Relaxed structures from a DFT study of the reaction AsH3(g) + H* → AsH2* + H2(g) (exchange with a surface group; the two bonds swap partners) at a surface Si atom on H-covered Si(110)

They can include metastable forms and reference structures, such as a clean host or a free molecule. Learned potentials proposed many of the starting structures, and made any amorphous part.

A slab (AsH27Si60), relaxed in r2SCAN+rVV10 with the first 24 atoms held:
88
Lattice="11.5311 0 0 0 10.8716 0 0 0 27.5" pbc="T T F"
H 0 0.499 6
H 3.844 0.499 6
H 7.687 0.499 6
H 1.922 3.578 6
H 5.766 3.578 6
H 9.609 3.578 6
H 0 5.934 6
H 3.844 5.934 6
H 7.687 5.934 6
H 1.922 9.014 6
H 5.766 9.014 6
H 9.609 9.014 6
Si 0 1.359 7.217
Si 3.844 1.359 7.217
Si 7.687 1.359 7.217
Si 1.922 2.718 7.217
Si 5.766 2.718 7.217
Si 9.609 2.718 7.217
Si 0 6.795 7.217
Si 3.844 6.795 7.217
Si 7.687 6.795 7.217
Si 1.922 8.154 7.217
Si 5.766 8.154 7.217
Si 9.609 8.154 7.217
Si -0.001 -0.001 9.129
Si 3.843 -0.001 9.13
Si 7.687 -0.001 9.13
Si 1.921 4.078 9.129
Si 5.765 4.078 9.129
Si 9.609 4.078 9.13
Si 0 5.436 9.13
Si 3.843 5.435 9.129
Si 7.687 5.435 9.13
Si 1.921 9.514 9.13
Si 5.765 9.514 9.13
Si 9.609 9.514 9.13
Si 3.843 1.359 11.049
Si 7.686 1.359 11.048
Si 11.529 1.359 11.048
Si 1.92 2.717 11.046
Si 5.765 2.717 11.046
Si 9.608 2.717 11.048
Si -0.001 6.796 11.048
Si 3.843 6.796 11.046
Si 7.686 6.796 11.048
Si 1.921 8.155 11.049
Si 5.764 8.155 11.049
Si 9.608 8.153 11.048
Si 3.842 0.004 12.973
Si 11.529 0 12.968
Si 1.92 4.077 12.964
Si 5.764 4.077 12.963
Si 9.608 4.077 12.967
Si 3.842 5.435 12.962
Si 7.686 5.436 12.967
Si 11.53 5.436 12.967
Si 1.921 9.514 12.97
Si 5.763 9.514 12.97
Si 9.608 9.511 12.969
Si 7.686 10.87 12.968
Si 3.842 1.375 14.884
Si 7.686 1.368 14.877
Si 11.529 1.368 14.877
Si 1.917 2.715 14.877
Si 5.767 2.714 14.876
Si 9.607 2.71 14.878
Si -0.001 6.801 14.879
Si 3.841 6.799 14.873
Si 7.684 6.801 14.879
Si 1.921 8.144 14.878
Si 5.762 8.143 14.879
Si 9.607 8.143 14.88
H 0 0.496 16.092
H 3.842 0.5 16.097
H 7.684 0.495 16.091
H 1.908 3.597 16.084
H 5.777 3.595 16.083
H 9.606 3.584 16.092
H 0.002 5.927 16.092
H 3.84 5.918 16.081
H 7.683 5.926 16.092
H 1.923 9.015 16.093
H 5.76 9.014 16.094
H 9.607 9.017 16.093
H 3.771 3.087 18.079
H 4.95 4.901 18.246
H 2.796 4.979 18.502
As 3.934 4.185 19.115

A slab (AsH27Si60), relaxed in r2SCAN+rVV10 with the first 24 atoms held:
88
Lattice="11.5311 0 0 0 10.8716 0 0 0 27.5" pbc="T T F"
H 0 0.499 6
H 3.844 0.499 6
H 7.687 0.499 6
H 1.922 3.578 6
H 5.766 3.578 6
H 9.609 3.578 6
H 0 5.934 6
H 3.844 5.934 6
H 7.687 5.934 6
H 1.922 9.014 6
H 5.766 9.014 6
H 9.609 9.014 6
Si 0 1.359 7.217
Si 3.844 1.359 7.217
Si 7.687 1.359 7.217
Si 1.922 2.718 7.217
Si 5.766 2.718 7.217
Si 9.609 2.718 7.217
Si 0 6.795 7.217
Si 3.844 6.795 7.217
Si 7.687 6.795 7.217
Si 1.922 8.154 7.217
Si 5.766 8.154 7.217
Si 9.609 8.154 7.217
Si 0 -0.001 9.13
Si 7.687 -0.001 9.13
Si 1.921 4.078 9.13
Si 5.766 4.078 9.129
Si 9.609 4.078 9.13
Si 0 5.435 9.13
Si 3.843 5.435 9.13
Si 7.688 5.435 9.13
Si 1.921 9.513 9.13
Si 5.765 9.513 9.13
Si 9.609 9.513 9.13
Si 3.843 10.87 9.128
Si -0.001 1.36 11.049
Si 3.843 1.36 11.043
Si 7.687 1.359 11.048
Si 1.921 2.718 11.049
Si 5.765 2.718 11.045
Si 9.609 2.718 11.049
Si -0.001 6.795 11.049
Si 3.843 6.794 11.049
Si 7.687 6.794 11.049
Si 1.921 8.153 11.049
Si 5.765 8.153 11.048
Si 9.609 8.154 11.049
Si -0.001 0.001 12.968
Si 3.844 0.001 12.96
Si 7.687 0.001 12.968
Si 1.921 4.076 12.971
Si 5.765 4.073 12.966
Si 9.609 4.076 12.969
Si -0.001 5.436 12.969
Si 3.844 5.435 12.969
Si 7.686 5.434 12.968
Si 1.921 9.514 12.967
Si 5.765 9.513 12.966
Si 9.608 9.513 12.968
Si 3.842 1.366 14.871
Si 7.687 1.367 14.88
Si 11.53 1.367 14.881
Si 1.921 2.708 14.882
Si 5.765 2.71 14.88
Si 9.608 2.71 14.88
Si 0 6.805 14.879
Si 3.843 6.804 14.878
Si 7.686 6.803 14.878
Si 1.922 8.147 14.878
Si 5.765 8.147 14.877
Si 9.608 8.146 14.879
H 3.834 0.472 16.069
H 7.69 0.491 16.092
H 11.529 0.492 16.092
H 1.927 3.58 16.097
H 5.767 3.597 16.082
H 9.607 3.584 16.093
H 0.001 5.932 16.093
H 3.843 5.934 16.093
H 7.685 5.931 16.092
H 1.922 9.02 16.091
H 5.766 9.021 16.089
H 9.606 9.019 16.092
H 5.851 1.049 18.032
H 4.259 2.53 18.093
As 4.604 1.271 18.867
H 5.379 2.066 19.904

A slab (AsH25Si60), relaxed in r2SCAN+rVV10 with the first 24 atoms held:
86
Lattice="11.5311 0 0 0 10.8716 0 0 0 27.5" pbc="T T F"
H 0 0.499 6
H 3.844 0.499 6
H 7.687 0.499 6
H 1.922 3.578 6
H 5.766 3.578 6
H 9.609 3.578 6
H 0 5.934 6
H 3.844 5.934 6
H 7.687 5.934 6
H 1.922 9.014 6
H 5.766 9.014 6
H 9.609 9.014 6
Si 0 1.359 7.217
Si 3.844 1.359 7.217
Si 7.687 1.359 7.217
Si 1.922 2.718 7.217
Si 5.766 2.718 7.217
Si 9.609 2.718 7.217
Si 0 6.795 7.217
Si 3.844 6.795 7.217
Si 7.687 6.795 7.217
Si 1.922 8.154 7.217
Si 5.766 8.154 7.217
Si 9.609 8.154 7.217
Si 0 0 9.129
Si 3.845 0.001 9.13
Si 7.686 0.001 9.13
Si 1.923 4.078 9.129
Si 5.766 4.075 9.138
Si 9.608 4.079 9.128
Si 0 5.432 9.127
Si 3.845 5.434 9.13
Si 7.686 5.434 9.129
Si 1.923 9.514 9.129
Si 5.765 9.513 9.13
Si 9.608 9.514 9.129
Si 3.845 1.364 11.046
Si 7.685 1.362 11.047
Si 11.529 1.367 11.043
Si 1.923 2.722 11.048
Si 9.606 2.722 11.047
Si 0.001 6.789 11.044
Si 3.844 6.79 11.05
Si 7.686 6.791 11.049
Si 1.921 8.149 11.043
Si 5.765 8.149 11.046
Si 9.612 8.146 11.042
Si 5.765 2.725 11.07
Si 11.529 0.008 12.957
Si 1.922 4.078 12.971
Si 5.765 4.081 13.008
Si 9.608 4.077 12.97
Si -0.001 5.436 12.969
Si 3.841 5.441 12.98
Si 7.687 5.439 12.975
Si 1.914 9.519 12.951
Si 5.766 9.509 12.963
Si 9.617 9.51 12.954
Si 3.842 10.865 12.953
Si 7.694 10.858 12.951
Si 7.692 1.342 14.861
Si 0.001 1.365 14.875
Si 3.847 1.354 14.862
Si 1.928 2.704 14.877
Si 5.777 2.682 14.907
Si 9.605 2.701 14.874
Si 3.823 6.829 14.877
Si 7.69 6.823 14.874
Si 11.529 6.811 14.875
Si 1.907 8.17 14.866
Si 5.759 8.153 14.882
Si 9.613 8.159 14.872
H -0.001 0.487 16.085
H 3.848 0.485 16.079
H 7.69 0.477 16.08
H 1.936 3.575 16.094
H 9.605 3.573 16.089
H 0.005 5.943 16.092
H 3.787 5.973 16.098
H 7.713 5.958 16.092
H 1.903 9.047 16.077
H 5.764 9.034 16.09
H 9.616 9.038 16.081
As 5.715 3.805 17.026
H 7.226 3.763 17.175
H 5.57 2.452 17.711
